Relaxed structures from a DFT study of an N vacancy near the interface of SiO2 on Si3N4

They can include metastable forms and reference structures, such as a clean host or a free molecule. Learned potentials proposed many of the starting structures, and made any amorphous part.

A periodic cell (H22N161O150Si194, charge +1), relaxed in HSE06:
527
Lattice="11.3 11.3 0 -11.3 11.3 0 0.0291 0.0511 25.4063" pbc="T T T"
O -4.998 10.149 0.141
O 6.3 10.149 0.138
Si -4.433 8.63 0.249
Si 6.866 8.63 0.241
N 1.792 6.48 0.346
Si -8.084 9.716 0.301
Si 3.214 9.736 0.302
O -0.804 10.595 0.332
O 10.496 10.591 0.331
O -2.298 5.914 0.355
N -0.582 7.877 0.434
O -2.294 17.198 0.368
N 1.787 17.772 0.358
N -0.587 19.172 0.45
Si -1.669 2.26 0.698
Si -1.668 13.555 0.703
O 4.995 5.928 0.795
N -7.109 8.364 0.823
N 4.193 8.375 0.805
O 5.001 17.219 0.795
N 1.677 9.272 0.876
N 1.674 20.566 0.876
O -0.219 2.955 0.951
O -0.217 14.249 0.95
Si 1.152 2.033 1.059
N -7.527 11.14 1.079
N 3.778 11.15 1.088
Si 1.156 13.331 1.072
Si -5.176 16.103 1.088
Si 6.134 16.097 1.081
N -3.002 3.101 1.299
Si 3.479 3.84 1.328
Si -5.794 10.916 1.282
Si 5.509 10.914 1.284
N -3 14.4 1.303
Si 3.482 15.139 1.337
Si -1.294 6.623 1.405
Si -1.293 17.915 1.415
N -5.035 12.343 1.623
N 6.271 12.338 1.628
O -8.746 13.852 1.68
O 2.555 13.854 1.698
N -6.214 14.82 1.731
N 5.093 14.816 1.728
N -4.674 7.97 1.834
N 6.625 7.968 1.827
N -2.037 12.177 1.84
N 9.267 12.18 1.833
Si -0.681 11.134 1.889
Si 10.623 11.135 1.886
N -0.1 5.516 2.003
Si 1.521 6.14 1.965
N -0.097 16.812 2.015
Si 1.523 17.438 1.978
Si -3.527 12.901 2.084
Si 7.777 12.901 2.082
N 0.68 0.89 2.215
N 0.677 12.188 2.224
N 2.713 4.972 2.338
N 2.719 16.273 2.347
N -4.186 5.286 2.431
Si -6.268 8.424 2.379
Si 5.03 8.421 2.367
N -4.191 16.586 2.434
Si 1.302 9.198 2.57
Si 1.302 20.498 2.573
Si -5.784 13.462 2.725
Si 5.521 13.46 2.725
Si -3.266 3.897 2.808
N -6.099 10.064 2.8
N 5.201 10.058 2.8
Si -3.268 15.197 2.811
N -2.152 7.112 2.896
H -1.027 9.058 2.938
N -0.317 9.776 2.857
Si -7.549 11.023 2.877
Si 3.754 11.024 2.88
Si -3.907 18.227 2.948
N -2.153 18.41 2.9
H -1.027 20.362 2.938
N -0.317 21.08 2.858
Si -3.907 6.926 2.951
N 1.473 7.548 3.076
N 1.471 18.85 3.084
N -4.228 13.85 3.421
N 7.076 13.849 3.419
Si -0.322 4.62 3.453
H 3.624 6.881 3.453
N -8.919 10.187 3.511
N 2.381 10.187 3.509
Si -0.322 15.92 3.464
H 3.618 18.201 3.473
N -6.998 12.568 3.629
N 4.306 12.568 3.633
N 0.873 3.427 3.74
N -1.809 3.85 3.743
N -6.9 7.497 3.693
N 4.399 7.484 3.678
N 0.874 14.728 3.749
N -1.811 15.149 3.747
Si 0.71 1.696 3.825
Si 2.377 4.239 3.843
Si 0.706 12.998 3.83
Si 2.377 15.542 3.851
H -1.569 1.877 4.098
H -1.572 13.182 4.098
N -0.833 1.285 4.449
Si -1.648 6.719 4.528
N -0.838 12.589 4.451
Si -1.649 18.016 4.53
N -0.142 5.997 4.643
N -4.478 7.378 4.579
N 6.82 7.38 4.575
N 2.411 5.664 4.732
Si 1.339 6.915 4.714
N 2.408 16.969 4.736
N -0.143 17.299 4.652
Si 1.339 18.222 4.727
N -9.342 12.442 4.904
N 1.958 12.443 4.904
N 3.429 3.521 4.987
N 3.428 14.827 4.998
N -2.863 5.556 5.114
Si 5.237 7.196 5.142
Si -9.407 10.718 5.097
Si 1.886 10.72 5.089
Si -7.776 13.158 5.1
Si 3.521 13.164 5.097
N -2.869 16.853 5.111
Si -6.06 7.209 5.158
H -3.873 13.749 5.214
H 7.425 13.762 5.196
Si -2.267 4.024 5.458
Si -2.272 15.321 5.462
N 0.32 10.417 5.669
N 0.325 21.714 5.675
N -2.041 7.782 5.84
Si -1.025 11.614 5.778
Si 10.284 11.609 5.776
N -2.043 19.077 5.843
Si -3.518 6.849 5.917
Si -3.52 18.147 5.912
Si 3.309 4.978 5.951
N 4.867 5.658 6.012
N -3.227 14.004 5.971
N 8.067 14.011 5.959
Si 3.306 16.292 5.959
N 4.864 16.969 6.02
N 1.853 7.69 6.207
N -8.23 10.144 6.242
N 3.063 10.136 6.233
N 1.857 18.999 6.216
N -2.384 10.688 6.28
N 8.92 10.678 6.268
H -0.457 5.008 6.374
H -5.744 10.668 6.432
H 5.555 10.666 6.39
H -0.474 16.324 6.382
N 5.053 8.27 6.537
N -6.236 8.275 6.556
N -1.13 4.309 6.664
N -7.122 12.832 6.682
N 4.177 12.828 6.676
N -1.142 15.619 6.669
Si -7.945 8.524 6.797
Si 3.345 8.516 6.781
Si -2.016 9.087 6.881
Si 4.284 11.124 6.942
Si -2.007 20.381 6.886
Si -7.019 11.13 6.972
N -0.58 0.847 7.322
N -0.573 12.152 7.319
N 2.286 5.155 7.369
N -4.298 6.557 7.395
Si 0.351 10.643 7.371
N 2.284 16.473 7.374
Si -5.501 16.559 7.415
Si 5.791 16.578 7.427
N -4.305 17.855 7.387
Si 0.351 21.937 7.378
Si 7.467 13.794 7.543
Si -3.82 13.782 7.561
N -5.228 14.836 7.649
N 6.06 14.846 7.642
Si 1.832 6.775 7.723
N -3.603 9.164 7.744
N 7.681 9.162 7.729
Si 7.976 10.893 7.729
Si 1.833 18.096 7.743
Si -4.973 8.138 7.848
Si 6.318 8.133 7.809
Si -3.313 10.897 7.761
N -0.546 9.284 7.937
N -4.499 12.168 7.926
N 6.794 12.166 7.904
N -0.551 20.586 7.95
N -9.672 11.508 8.139
N 1.635 11.518 8.124
Si -6.616 13.84 8.083
Si 4.672 13.852 8.069
N 0.586 3.154 8.285
Si -1.048 3.794 8.251
N 3.171 7.669 8.31
N 0.581 14.465 8.273
Si -1.053 15.103 8.255
N 3.168 18.994 8.328
Si 0.528 1.49 8.41
Si 0.535 12.802 8.398
N -2.377 2.715 8.509
N -2.365 14.01 8.529
Si 1.964 4.054 8.629
Si 1.954 15.371 8.627
N -7.084 10.849 8.703
N 4.224 10.83 8.674
N 4.916 5.523 8.838
N 4.908 16.845 8.85
N 0.588 6.936 8.925
N -8.026 14.384 8.882
N 3.26 14.385 8.871
N 0.581 18.256 8.939
N -2.415 11.171 9.202
N 8.855 11.153 9.185
Si -5.631 11.669 9.239
Si 5.656 11.677 9.204
Si 0.241 8.591 9.263
Si 0.236 19.909 9.296
Si 4.297 6.987 9.407
N 5.604 8.136 9.438
Si -8.708 10.971 9.427
Si 2.603 10.963 9.391
Si 4.303 18.32 9.438
N -5.678 8.152 9.461
N -1.069 4.85 9.606
Si 9.404 12.749 9.569
Si -1.862 12.756 9.602
N -1.087 16.173 9.596
H -6.01 16.264 9.594
H 5.291 16.294 9.608
N -6.2 13.158 9.711
N 5.098 13.16 9.691
N 1.718 9.521 9.808
N 1.688 20.852 9.858
N -0.221 1.254 9.967
N -0.172 12.558 9.973
H -1.922 4.841 10.143
N 1.723 4.832 10.168
Si 0.259 5.738 10.198
H -1.904 16.086 10.18
N 1.705 16.144 10.156
Si 0.242 17.053 10.201
N 6.438 10.65 10.295
N -4.819 10.658 10.306
Si -7.733 13.588 10.411
Si 3.573 13.6 10.398
Si -3.231 11.189 10.697
Si 8.031 11.189 10.668
N -8.9 12.298 10.662
N 2.461 12.261 10.664
Si -5.42 9.143 10.839
Si 5.912 9.119 10.769
N -0.374 8.679 10.869
N -0.397 19.994 10.89
N 3.893 6.476 11.016
H -2.472 7.028 11.008
N -2.792 12.872 11.024
N 8.432 12.87 10.967
N 3.871 17.794 11.033
H -2.509 18.366 11.055
Si 2.921 16.332 11.338
Si 0.64 0.849 11.366
Si 2.938 5.004 11.352
Si 1.201 9.187 11.4
Si 0.711 12.135 11.359
Si 1.179 20.513 11.457
N -7.62 14.769 11.716
N 3.631 14.768 11.701
N -0.094 6.278 11.834
Si -1.318 7.543 11.755
N -0.135 17.565 11.841
Si -1.323 18.854 11.773
O -4.239 8.74 11.914
O 6.965 8.722 11.938
O 4.497 9.096 11.867
N -6.813 9.177 11.913
N 1.085 10.632 12.221
N -2.568 10.735 12.241
N 8.617 10.757 12.241
Si -7.527 7.644 12.313
Si 3.774 7.557 12.317
N -10.343 10.677 12.27
N 2.105 8.047 12.384
N 2.045 19.315 12.384
Si -2.142 12.429 12.527
Si 9.045 12.47 12.49
N -0.546 1.569 12.594
N -0.416 12.793 12.622
O 2.278 5.472 12.787
O 2.227 16.715 12.771
Si 1.175 6.659 12.928
O -5.704 16.068 12.934
Si 1.158 17.923 12.929
Si -3.847 9.925 13
Si 7.348 9.942 12.998
N 5.961 11.048 13.009
N -5.181 11.071 13.032
O 5.531 16.006 12.982
N -1.71 8.151 13.301
Si -6.665 10.254 13.308
Si -6.745 14.827 13.254
Si 4.429 14.822 13.273
N -1.695 19.5 13.319
Si 4.465 10.28 13.366
H -1.144 8.963 13.521
O -8.011 11.145 13.495
H -1.125 20.315 13.514
Si 2.083 10.694 13.592
O 7.953 12.945 13.629
O 5.284 13.5 13.6
O -5.808 13.573 13.594
N 4.7 7.108 13.732
O -3.18 12.915 13.713
N -6.651 7.057 13.755
Si -9.568 10.758 13.782
Si -5.322 5.943 13.932
O -3.863 6.719 13.896
Si 6.432 12.445 13.927
Si -5.261 17.277 13.909
O -3.822 18.065 13.882
Si -4.733 12.444 13.961
Si 0.103 1.873 14.125
O 1.768 12.184 14.103
Si 0.351 13.02 14.115
O 1.156 3.092 14.194
O 0.902 14.499 14.429
O 0.826 7.035 14.471
Si -2.904 7.917 14.509
O 0.844 18.205 14.504
Si -2.887 19.27 14.518
O 3.599 3.717 14.589
N -3.734 9.421 14.643
N 7.5 9.44 14.634
O -10.354 11.877 14.603
O 3.462 14.976 14.607
O 1.621 9.603 14.697
O 1.561 20.737 14.657
N -6.444 9.555 14.889
N 4.784 9.59 14.921
O -1.079 2.115 15.176
Si -6.777 7.928 15.245
Si 4.503 7.937 15.246
O -0.687 12.542 15.256
O 6.161 16.448 15.342
O -5.1 16.498 15.322
Si 2.239 3.294 15.402
Si 1.542 8.156 15.427
O 6.357 11.834 15.44
Si 1.546 19.339 15.45
O -4.877 11.826 15.468
Si 2.126 14.661 15.503
Si -5.005 10.188 15.626
Si 6.261 10.206 15.641
O 3.029 7.638 15.783
O 3.058 18.941 15.839
O -2.179 7.758 15.939
O -2.208 19.124 15.969
O -8.878 13.191 16.234
O -5.655 7.401 16.321
O 5.618 7.428 16.319
O 1.55 4.391 16.428
O 2.219 13.264 16.39
O 1.601 15.842 16.517
Si -4.961 5.972 16.719
Si -0.989 13.123 16.739
Si -4.97 17.301 16.717
Si -1.059 1.998 16.782
O -0.752 5.838 16.816
O 0.833 8.37 16.845
O -0.747 14.7 16.8
O -0.787 17.197 16.881
O 0.814 19.585 16.857
O -2.514 12.847 17.122
Si -1.985 6.796 17.221
O -5.148 9.957 17.233
O 6.141 9.985 17.245
O 8.758 12.867 17.179
O 0.095 0.991 17.264
O -3.452 6.088 17.302
Si 0.145 15.946 17.279
O -3.484 17.456 17.335
Si -2.012 18.161 17.256
Si 0.233 4.686 17.375
Si -9.6 12.219 17.369
O -0.718 3.399 17.459
O -9.323 10.602 17.469
O 1.93 10.671 17.583
Si 1.66 12.293 17.603
O 0.063 12.429 17.737
O -5.829 16.448 17.736
O 5.511 16.444 17.788
Si 1.206 9.307 18.13
Si 1.229 20.58 18.081
O -6.607 14.114 18.376
O 4.757 14.096 18.42
Si -3.309 13.095 18.502
O -4.013 14.558 18.53
O -1.642 7.51 18.647
Si -5.457 10.78 18.602
Si 5.869 10.778 18.646
Si 8.007 13.1 18.578
O -6.904 11.486 18.742
O -4.439 12 18.657
O 6.873 12.004 18.711
O -9.022 12.894 18.723
O 7.327 14.568 18.65
Si -5.481 15.224 18.721
O -1.664 18.871 18.675
O -0.184 21.024 18.741
O -0.231 9.7 18.757
O 4.425 11.476 18.825
Si 5.853 15.234 18.784
O 0.606 5.072 18.881
O 2.359 12.922 18.901
O 0.329 15.974 18.869
Si -7.459 12.96 19.128
O 2.123 19.718 19.145
O 2.092 8.415 19.18
Si 3.931 12.967 19.229
Si -1.341 8.832 19.556
Si -1.301 20.188 19.565
O -2.262 12.832 19.694
O 9.085 12.786 19.727
O -2.76 9.556 19.774
O 8.595 9.634 19.807
O 6.075 9.83 19.944
O -5.274 9.855 19.923
O 3.848 6.581 20.2
O -5.53 15.945 20.158
O 5.761 15.946 20.221
O 3.82 17.846 20.187
Si 0.685 16.154 20.43
Si 2.465 18.73 20.404
Si 0.749 4.969 20.485
Si 2.51 7.48 20.466
O 1.854 3.817 20.722
O -7.366 13.415 20.671
O 1.874 15.1 20.721
O 1.237 17.677 20.654
O 4.047 13.461 20.758
O 1.319 6.444 20.893
Si -3.945 9.848 20.853
Si 7.397 9.857 20.887
Si 4.857 5.627 21.065
O -0.718 8.728 21.061
Si 4.829 16.938 21.093
O -0.669 20.065 21.062
Si -2.338 12.291 21.219
O -0.636 4.552 21.273
Si 8.984 12.298 21.267
O -0.647 15.804 21.323
Si 3.148 3.251 21.506
O -3.645 11.336 21.468
O 7.674 11.343 21.524
Si 3.161 14.565 21.542
O -1.075 11.347 21.574
O 10.251 11.374 21.646
O 2.868 8.461 21.713
O 2.777 19.663 21.702
O 4.015 4.55 21.94
O -2.331 2.424 22.036
O -5.537 6.587 21.976
O 5.805 6.55 21.964
O -4.046 8.733 22.021
O 7.296 8.714 22.027
O -2.339 13.683 22.044
O 3.985 15.884 21.994
Si -0.478 9.953 22.13
Si -0.45 21.267 22.16
O -10.171 10.258 22.392
O 1.101 10.257 22.354
Si -1.249 3.568 22.452
Si -1.266 14.821 22.487
O -8.627 13.777 22.817
O 2.658 13.768 22.826
Si -4.502 7.421 22.88
Si 6.821 7.401 22.878
O -0.008 2.699 22.989
Si 2.175 9.21 22.958
O -0.021 13.962 23.033
Si 2.167 20.457 22.96
O -3.23 6.489 23.268
O -3.211 17.772 23.284
O -1.178 9.477 23.501
O -1.169 20.76 23.509
Si 1.413 2.953 23.675
O -1.964 4.351 23.679
O 1.456 4.631 23.742
Si 1.405 14.24 23.696
O -1.987 15.605 23.709
O 1.268 8.151 23.791
O 1.446 15.918 23.76
O 1.241 19.422 23.8
O 3.676 6.549 24.009
O 3.667 17.85 24.025
O -8.081 9.766 24.051
O 3.205 9.834 24.057
Si -2.972 5.372 24.427
N -5.192 7.789 24.403
N 6.114 7.785 24.392
Si -2.973 16.653 24.445
Si 2.539 5.512 24.583
Si 2.533 16.804 24.594
H -1.765 13.117 24.741
H 9.539 13.134 24.73
O 1.499 1.902 24.907
O 1.515 13.189 24.925
O -4.374 4.764 25.018
O -4.384 16.063 25.029
Si -6.596 7.165 25.145
Si 4.707 7.168 25.134
Si -1.345 9.278 25.091
Si -1.344 20.571 25.098
O 3.349 4.244 25.188
O 3.347 15.538 25.196
Si 1.071 7.997 25.382
O -2.861 8.89 25.362
O 8.438 8.889 25.359
Si 1.064 19.286 25.394
